Relaxed structures: GaSb/In0.8125Al0.1875As0.5Sb0.5 on GaSb(001)

Each layer is strained to the substrate's lattice, and an alloy is one quasirandom cell.

A superlattice of the two layers (Al4As12Ga24In20Sb36), relaxed in r2SCAN:
96
Lattice="8.6394 0 0 0 8.6394 0 0 0 37.3758" pbc="T T T"
Ga 4.292 0.003 0.729
Ga 0.023 0.083 0.805
Ga 0.008 4.243 0.842
Ga 4.308 4.321 0.782
Sb 2.175 0.019 2.32
Sb 6.461 0.015 2.271
Sb 2.172 4.31 2.338
Sb 6.464 4.312 2.317
Ga 6.454 2.152 3.833
Ga 2.16 6.487 3.829
Ga 6.477 6.493 3.807
Ga 2.183 2.161 3.861
Sb 8.632 2.157 5.346
Sb 4.324 6.486 5.349
Sb 8.634 6.486 5.346
Sb 4.325 2.157 5.389
Ga 8.638 0.002 6.875
Ga 4.324 4.33 6.884
Ga 8.637 4.321 6.873
Ga 4.323 8.632 6.891
Sb 2.158 -0.001 8.402
Sb 6.483 -0.001 8.406
Sb 2.161 4.324 8.407
Sb 6.481 4.324 8.408
Ga 2.164 2.157 9.931
Ga 6.479 2.159 9.929
Ga 2.163 6.487 9.934
Ga 6.48 6.484 9.931
Sb 8.638 6.486 11.447
Sb 4.325 2.149 11.465
Sb -0.001 2.158 11.451
Sb 4.325 6.492 11.465
Ga 4.333 0 13.023
Ga 0.002 4.325 12.962
Ga 4.321 4.319 12.972
Ga 8.632 8.638 12.978
Sb 2.156 4.325 14.482
Sb 6.487 4.322 14.485
Sb 2.138 8.636 14.51
Sb 6.508 8.637 14.556
Ga 2.129 2.17 16.008
Ga 6.513 2.194 16.048
Ga 2.145 6.471 16.027
Ga 6.501 6.444 16.059
Sb 4.303 2.18 17.482
Sb 4.308 6.473 17.528
Sb 0.023 2.258 17.603
Sb 0.023 6.373 17.598
In 4.321 0.033 19.219
In 8.638 8.63 19.213
Al 0.114 4.32 19.292
In 4.226 4.301 19.266
As 2.077 4.306 20.794
Sb 6.56 4.307 20.793
Sb 2.155 0.006 20.941
Sb 6.482 0.024 20.944
In 2.118 2.297 22.522
In 2.175 6.335 22.486
In 6.509 2.222 22.634
In 6.412 6.432 22.569
As 4.282 2.199 24.039
As 4.278 6.418 24.081
As 0.028 2.31 24.156
Sb 8.635 6.357 24.233
In 4.255 0.005 25.524
In 0.071 0.136 25.634
In 4.324 4.284 25.636
Al 8.626 4.182 25.75
As 2.19 0.037 27.15
As 6.546 4.163 27.135
As 2.081 4.268 27.06
Sb 6.456 0.101 27.266
In 2.117 6.447 28.548
In 2.215 2.187 28.679
In 6.534 6.309 28.671
Al 6.406 2.306 28.763
As 4.388 2.262 30.168
Sb 8.579 2.284 30.324
Sb 4.286 6.44 30.269
Sb 0.055 6.344 30.414
In 4.36 0.161 31.74
In 8.616 0.018 31.932
In 4.234 4.214 31.935
Al 0.136 4.282 32.065
Sb 2.231 0.057 33.527
As 2.121 4.245 33.527
Sb 6.546 4.278 33.511
Sb 6.418 0.05 33.596
In 2.257 6.385 35.078
In 6.349 6.453 35.211
In 2.152 2.235 35.255
In 6.484 2.196 35.348
As 0.023 2.179 36.84
As 4.294 2.194 36.822
As 4.269 6.446 36.801
Sb 0.021 6.472 36.759
